Relaxed point defects in Lu3Au3Sb4 (I-43d)

Each is one defect in a periodic cell, named by the atoms that it adds and removes. Nearby atoms may have rearranged, and its site needn't be the most stable one. Unless it was free, the lattice is the bulk crystal's, which may come from another functional.

One interstitial H atom (Au6HLu6Sb8), relaxed in PBEsol with the lattice free:
21
Lattice="4.8309 4.8309 -4.8309 4.8722 4.8722 4.9135 4.9135 -4.8722 4.8722" pbc="T T T"
Sb 4.04 0.875 -0.83
Sb 5.791 3.995 -0.79
Lu 7.337 1.153 0.001
Au 7.38 6.079 0.128
Sb 0.92 0.914 0.921
Sb 8.848 3.93 1.027
Au 4.882 2.427 1.281
Lu 9.757 7.3 1.394
Sb 6.48 -1.532 1.607
Lu 3.65 0.008 2.487
Au 8.594 -0.036 2.53
Au 10.997 4.829 2.494
Lu 6.071 4.956 2.538
Sb 6.705 1.787 3.17
Sb 3.386 3.35 3.395
Au 4.916 -2.369 3.709
Lu 9.874 2.419 3.804
H 5.657 0.739 4.218
Lu 7.387 -1.268 4.949
Au 7.345 3.676 4.993
Sb 8.267 1.562 6.489
